Relaxed structures from a DFT study of Sc on Ga's site at the prismatic stacking fault on (11-20) in GaN (P63mc)

They can include metastable forms and reference structures, such as a clean host or a free molecule. Learned potentials proposed many of the starting structures, and made any amorphous part.

A guest at one site (Ga119N120Sc), relaxed in r2SCAN:
240
Lattice="10.3685 0 0 0 11.0286 0 -2.5921 0 24.0629" pbc="T T T"
Sc 0.039 0.92 0.731
N 3.191 0.92 0.732
Ga 5.167 0.919 0.731
N 8.335 0.92 0.731
N 0.632 4.588 0.731
Ga 2.587 4.597 0.732
N 5.823 4.596 0.731
Ga 7.776 4.596 0.731
Ga -0.002 6.429 0.731
N 3.226 6.436 0.732
Ga 5.18 6.433 0.731
N 8.413 6.434 0.731
N 0.669 9.991 0.731
Ga 2.606 10.077 0.732
N 5.797 10.103 0.731
Ga 7.75 10.102 0.731
N 5.797 1.84 2.33
Ga 7.75 1.842 2.332
N 3.233 3.692 2.328
Ga 5.181 3.685 2.326
N 8.409 3.679 2.328
N 0.635 7.326 2.338
Ga 2.588 7.347 2.329
N 5.82 7.348 2.326
Ga 7.772 7.349 2.326
Ga -0.003 9.157 2.336
N 3.233 9.183 2.337
Ga 5.181 9.185 2.331
N 8.409 9.189 2.325
N 0.669 1.894 2.429
Ga 2.606 1.855 2.354
Ga -0.002 3.701 2.351
N 3.233 0.916 3.932
Ga 5.181 0.915 3.926
N 8.409 0.923 3.921
N 0.636 4.609 3.941
Ga 2.588 4.601 3.924
N 5.82 4.595 3.921
Ga 7.772 4.598 3.922
Ga -0.007 6.434 3.935
N 3.229 6.436 3.923
Ga 5.181 6.433 3.92
N 8.409 6.436 3.922
N 0.631 10.108 3.919
Ga 2.587 10.11 3.921
N 5.823 10.107 3.919
Ga 7.775 10.111 3.919
Ga -0.003 0.926 3.955
N 0.636 1.836 5.544
Ga 2.588 1.841 5.52
N 5.82 1.836 5.516
Ga 7.772 1.842 5.516
Ga -0.002 3.673 5.521
N 3.227 3.679 5.514
Ga 5.18 3.673 5.512
N 8.412 3.679 5.514
N 0.636 7.356 5.52
Ga 2.589 7.358 5.514
N 5.819 7.351 5.513
Ga 7.772 7.357 5.513
Ga -0.004 9.191 5.517
N 3.227 9.195 5.515
Ga 5.181 9.189 5.512
N 8.412 9.195 5.513
Ga -0.008 0.907 7.117
N 3.228 0.927 7.109
Ga 5.178 0.908 7.101
N 8.41 0.927 7.107
N 0.635 4.59 7.11
Ga 2.586 4.608 7.1
N 5.819 4.588 7.103
Ga 7.77 4.608 7.099
Ga -0.006 6.424 7.102
N 3.227 6.442 7.104
Ga 5.178 6.422 7.098
N 8.411 6.442 7.103
N 0.635 10.103 7.108
Ga 2.586 10.122 7.101
N 5.819 10.102 7.103
Ga 7.769 10.122 7.099
N 0.647 1.836 8.696
N 5.83 1.835 8.686
Ga 2.59 1.858 8.703
Ga 7.773 1.858 8.701
Ga -0.002 3.659 8.703
N 3.238 3.682 8.685
Ga 5.182 3.659 8.699
N 8.422 3.682 8.685
N 0.646 7.349 8.687
N 5.83 7.348 8.684
Ga 2.59 7.372 8.7
Ga 7.774 7.372 8.699
Ga -0.002 9.171 8.702
N 3.238 9.195 8.685
Ga 5.182 9.172 8.699
N 8.422 9.195 8.684
Ga 5.189 0.934 10.247
Ga 2.597 4.582 10.247
Ga 7.781 4.582 10.246
Ga 0.004 6.449 10.249
Ga 5.189 6.449 10.246
Ga 2.596 10.095 10.248
Ga 7.781 10.095 10.246
Ga 0.004 0.934 10.253
N 3.247 0.975 10.253
N 8.431 0.975 10.251
N 0.655 4.541 10.253
N 5.839 4.54 10.25
N 3.247 6.49 10.251
N 8.431 6.491 10.25
N 0.655 10.053 10.253
N 5.839 10.053 10.25
Ga 2.597 0.933 12.1
Ga 7.78 0.933 12.097
N 0.655 0.974 12.098
N 5.839 0.975 12.094
N 3.247 4.54 12.095
N 8.431 4.54 12.094
Ga 0.004 4.582 12.1
Ga 5.189 4.581 12.098
Ga 2.597 6.448 12.099
Ga 7.781 6.449 12.098
N 0.655 6.49 12.096
N 5.839 6.49 12.094
Ga 0.004 10.094 12.1
N 3.247 10.053 12.095
Ga 5.189 10.095 12.098
N 8.431 10.053 12.094
Ga -0.002 1.857 13.646
Ga 5.182 1.857 13.645
Ga 2.59 3.658 13.646
Ga 7.774 3.658 13.644
Ga -0.002 7.371 13.647
Ga 5.182 7.371 13.646
Ga 2.59 9.172 13.647
Ga 7.774 9.172 13.645
N 3.238 1.834 13.661
N 8.422 1.835 13.657
N 0.646 3.681 13.661
N 5.83 3.681 13.66
N 3.238 7.348 13.661
N 8.422 7.348 13.659
N 0.646 9.194 13.662
N 5.83 9.195 13.66
N 0.635 0.927 15.24
Ga 2.586 0.907 15.246
N 5.819 0.927 15.24
Ga 7.769 0.907 15.24
Ga -0.007 4.608 15.246
N 3.227 4.588 15.241
Ga 5.178 4.607 15.246
N 8.412 4.589 15.238
N 0.635 6.441 15.242
Ga 2.586 6.422 15.247
N 5.819 6.441 15.241
Ga 7.77 6.422 15.244
Ga -0.007 10.121 15.246
N 3.227 10.102 15.242
Ga 5.177 10.121 15.246
N 8.411 10.102 15.239
Ga -0.003 1.842 16.829
N 3.227 1.836 16.83
Ga 5.18 1.842 16.829
N 8.412 1.837 16.819
N 0.635 3.68 16.83
Ga 2.588 3.674 16.832
N 5.819 3.68 16.83
Ga 7.773 3.674 16.827
N 3.227 7.35 16.831
Ga -0.003 7.356 16.832
Ga 5.18 7.356 16.832
N 8.412 7.35 16.828
N 0.635 9.193 16.83
Ga 2.588 9.187 16.832
N 5.819 9.193 16.83
Ga 7.773 9.187 16.829
N 0.637 0.92 18.418
Ga 2.589 0.918 18.421
N 5.818 0.92 18.419
Ga 7.771 0.917 18.405
N -1.957 4.597 18.416
Ga -0.004 4.597 18.422
N 3.227 4.595 18.424
Ga 5.18 4.597 18.423
N 0.635 6.435 18.423
Ga 2.588 6.432 18.424
N 5.819 6.435 18.423
Ga 7.773 6.434 18.419
N -1.957 10.109 18.418
Ga -0.004 10.112 18.422
N 3.227 10.109 18.423
Ga 5.18 10.111 18.422
N -1.957 1.838 19.983
Ga -0.004 1.838 20.007
N 3.228 1.838 20.011
Ga 5.18 1.839 20.01
N 0.635 3.676 20.013
Ga 2.588 3.676 20.014
N 5.82 3.677 20.013
Ga 7.774 3.676 20.005
N -1.956 7.358 20.007
Ga -0.003 7.355 20.013
N 3.227 7.353 20.014
Ga 5.179 7.355 20.013
N 0.635 9.192 20.013
Ga 2.588 9.191 20.015
N 5.82 9.192 20.014
Ga 7.773 9.193 20.009
N 0.641 0.915 21.594
Ga 2.589 0.916 21.6
N 5.817 0.922 21.605
Ga 7.774 0.927 21.571
N -1.956 4.61 21.585
Ga -0.004 4.6 21.602
N 3.228 4.596 21.604
Ga 5.18 4.597 21.603
N 0.637 6.435 21.603
Ga 2.589 6.434 21.605
N 5.817 6.435 21.604
Ga 7.77 6.435 21.591
N -1.961 10.109 21.607
Ga -0.005 10.109 21.605
N 3.231 10.108 21.607
Ga 5.183 10.109 21.607
N -1.923 1.895 23.097
N 3.205 1.841 23.196
Ga 5.158 1.842 23.194
Ga 0.014 1.855 23.172
N 0.641 3.691 23.198
Ga 2.589 3.685 23.199
N 5.817 3.678 23.198
Ga 7.774 3.701 23.174
N -1.957 7.327 23.188
Ga -0.004 7.347 23.197
N 3.228 7.348 23.2
Ga 5.18 7.349 23.2
N 0.641 9.183 23.19
Ga 2.589 9.185 23.194
N 5.817 9.188 23.201
Ga 7.774 9.157 23.19

A guest at one site (Ga119N120Sc), relaxed in r2SCAN:
240
Lattice="10.3685 0 0 0 11.0286 0 -2.5921 0 24.0629" pbc="T T T"
Ga -0.003 0.913 0.74
N 3.225 0.917 0.733
Ga 5.182 0.885 0.744
N 8.418 0.911 0.745
N 0.613 4.598 0.738
Ga 2.566 4.599 0.74
Ga -0.003 6.442 0.735
N 3.225 6.436 0.737
N 8.418 6.449 0.736
N 0.636 10.105 0.734
Ga 2.589 10.106 0.734
N 5.82 10.083 0.746
Ga 7.773 10.104 0.738
Ga 7.791 4.612 0.763
N 5.854 4.652 0.837
Ga 5.182 6.458 0.76
N 0.639 1.836 2.328
Ga 2.592 1.838 2.327
N 5.816 1.837 2.328
Ga 7.772 1.837 2.329
Ga -0.003 3.673 2.335
N 3.225 3.679 2.33
N 8.418 3.672 2.341
N 0.636 7.353 2.33
Ga 2.588 7.354 2.331
N 5.821 7.367 2.349
Ga 7.773 7.357 2.333
Ga -0.002 9.191 2.329
N 3.225 9.192 2.33
Ga 5.178 9.192 2.343
N 8.414 9.192 2.332
Ga 5.182 3.684 2.364
Ga -0.003 0.919 3.92
N 3.228 0.922 3.92
Ga 5.181 0.921 3.925
N 8.412 0.922 3.922
N 0.637 4.595 3.923
Ga 2.588 4.597 3.924
Ga 7.772 4.596 3.928
Ga -0.004 6.432 3.92
N 3.229 6.435 3.921
Ga 5.182 6.432 3.929
N 8.412 6.434 3.921
N 0.635 10.11 3.92
Ga 2.588 10.113 3.921
N 5.82 10.114 3.928
Ga 7.774 10.113 3.922
N 5.82 4.595 3.951
N 0.635 1.835 5.513
Ga 2.588 1.841 5.512
N 5.82 1.836 5.518
Ga 7.774 1.842 5.514
Ga -0.003 3.674 5.514
N 3.226 3.679 5.516
Ga 5.179 3.672 5.53
N 8.413 3.679 5.519
N 0.636 7.35 5.512
Ga 2.589 7.356 5.512
N 5.82 7.352 5.519
Ga 7.773 7.356 5.513
Ga -0.003 9.188 5.511
N 3.228 9.194 5.512
Ga 5.181 9.189 5.516
N 8.412 9.194 5.513
Ga -0.006 0.908 7.098
N 3.227 0.927 7.103
Ga 5.178 0.907 7.101
N 8.412 0.927 7.104
N 0.635 4.589 7.104
Ga 2.585 4.608 7.1
N 5.82 4.589 7.114
Ga 7.771 4.608 7.102
Ga -0.006 6.423 7.098
N 3.227 6.442 7.103
Ga 5.178 6.423 7.102
N 8.412 6.442 7.104
N 0.635 10.102 7.102
Ga 2.586 10.122 7.098
N 5.82 10.102 7.106
Ga 7.771 10.122 7.099
N 0.646 1.834 8.683
N 5.831 1.834 8.686
Ga 2.59 1.857 8.698
Ga 7.775 1.857 8.699
Ga -0.002 3.658 8.699
N 3.238 3.681 8.684
Ga 5.182 3.657 8.705
N 8.423 3.681 8.686
N 0.646 7.349 8.683
N 5.831 7.349 8.687
Ga 2.59 7.372 8.698
Ga 7.775 7.372 8.699
Ga -0.002 9.172 8.698
N 3.238 9.196 8.683
Ga 5.182 9.172 8.7
N 8.423 9.196 8.684
Ga 0.005 0.934 10.245
Ga 5.189 0.933 10.247
N 3.247 0.975 10.249
N 0.655 4.54 10.249
Ga 2.597 4.582 10.244
Ga 7.782 4.581 10.247
Ga 0.005 6.449 10.245
Ga 5.189 6.449 10.247
N 3.248 6.49 10.248
N 0.655 10.054 10.249
Ga 2.597 10.095 10.245
Ga 7.781 10.095 10.246
N 8.432 0.975 10.25
N 5.84 4.54 10.253
N 8.432 6.49 10.25
N 5.84 10.054 10.251
Ga 2.597 0.933 12.096
Ga 7.781 0.934 12.098
N 0.655 0.975 12.093
N 5.84 0.975 12.094
N 3.248 4.54 12.09
N 8.432 4.54 12.094
Ga 0.005 4.582 12.097
Ga 5.189 4.581 12.098
Ga 2.597 6.449 12.096
Ga 7.781 6.449 12.098
N 0.655 6.49 12.093
N 5.84 6.49 12.095
Ga 0.005 10.095 12.097
N 3.247 10.054 12.092
Ga 5.189 10.095 12.098
N 8.432 10.054 12.094
Ga -0.002 1.857 13.645
Ga 5.182 1.857 13.645
Ga 2.59 3.657 13.639
Ga 7.775 3.658 13.644
Ga -0.002 7.372 13.645
Ga 5.182 7.372 13.645
Ga 2.59 9.172 13.643
Ga 7.775 9.172 13.646
N 3.238 1.834 13.658
N 8.423 1.834 13.66
N 0.646 3.681 13.658
N 5.831 3.68 13.659
N 3.239 7.349 13.657
N 8.423 7.349 13.66
N 0.646 9.196 13.66
N 5.831 9.196 13.66
N 0.635 0.927 15.24
Ga 2.586 0.907 15.242
N 5.82 0.927 15.24
Ga 7.77 0.908 15.246
Ga -0.007 4.608 15.243
N 3.228 4.589 15.229
Ga 5.178 4.608 15.242
N 8.412 4.588 15.239
N 0.635 6.442 15.24
Ga 2.586 6.423 15.241
N 5.82 6.442 15.24
Ga 7.77 6.423 15.246
Ga -0.006 10.122 15.245
N 3.228 10.102 15.237
Ga 5.178 10.122 15.245
N 8.412 10.102 15.241
Ga -0.004 1.841 16.831
N 3.228 1.836 16.825
Ga 5.181 1.842 16.83
N 8.412 1.835 16.831
N 0.634 3.679 16.826
Ga 2.587 3.672 16.813
N 5.821 3.679 16.825
Ga 7.774 3.673 16.829
Ga -0.003 7.356 16.831
N 3.228 7.352 16.824
Ga 5.181 7.356 16.83
N 8.412 7.35 16.831
N 0.635 9.194 16.83
Ga 2.589 9.189 16.827
N 5.82 9.194 16.83
Ga 7.773 9.188 16.832
N 0.636 0.922 18.422
Ga 2.589 0.921 18.418
N 5.819 0.922 18.422
Ga 7.773 0.919 18.423
N -1.956 4.595 18.42
Ga -0.004 4.597 18.419
N 3.228 4.594 18.392
Ga 5.18 4.596 18.415
N 0.636 6.435 18.422
Ga 2.59 6.432 18.414
N 5.819 6.434 18.422
Ga 7.773 6.432 18.423
N -1.957 10.11 18.423
Ga -0.005 10.113 18.422
N 3.228 10.115 18.415
Ga 5.181 10.113 18.422
N -1.953 1.836 20.015
Ga 0 1.838 20.016
N 3.224 1.837 20.015
Ga 5.179 1.838 20.014
N 0.633 3.679 20.013
Ga 2.59 3.684 19.979
N 5.825 3.672 20.002
Ga 7.774 3.673 20.008
N -1.956 7.353 20.013
Ga -0.004 7.354 20.012
N 3.228 7.367 19.993
Ga 5.18 7.357 20.011
N 0.633 9.193 20.012
Ga 2.586 9.192 20
N 5.822 9.192 20.011
Ga 7.774 9.191 20.014
N 3.261 4.652 21.506
N 0.633 0.917 21.61
Ga 2.59 0.886 21.599
N 5.825 0.911 21.598
Ga 7.774 0.913 21.603
N -1.979 4.598 21.604
Ga -0.026 4.599 21.602
Ga 5.198 4.612 21.58
N 0.633 6.436 21.606
N 5.825 6.449 21.607
Ga 7.774 6.442 21.608
Ga 2.59 6.458 21.583
N -1.956 10.105 21.609
Ga -0.004 10.106 21.608
N 3.228 10.083 21.597
Ga 5.18 10.104 21.605
N 3.262 1.72 23.203
N -1.979 1.831 23.203
Ga -0.026 1.83 23.203
Ga 5.199 1.805 23.203
N 0.558 3.677 23.203
Sc 2.631 3.677 23.203
N 5.784 3.677 23.203
Ga 7.76 3.676 23.203
N 3.224 7.345 23.203
N -1.953 7.353 23.203
Ga 0 7.353 23.203
Ga 5.179 7.354 23.203
N 0.637 9.191 23.203
Ga 2.591 9.186 23.203
N 5.818 9.193 23.203
Ga 7.773 9.19 23.203
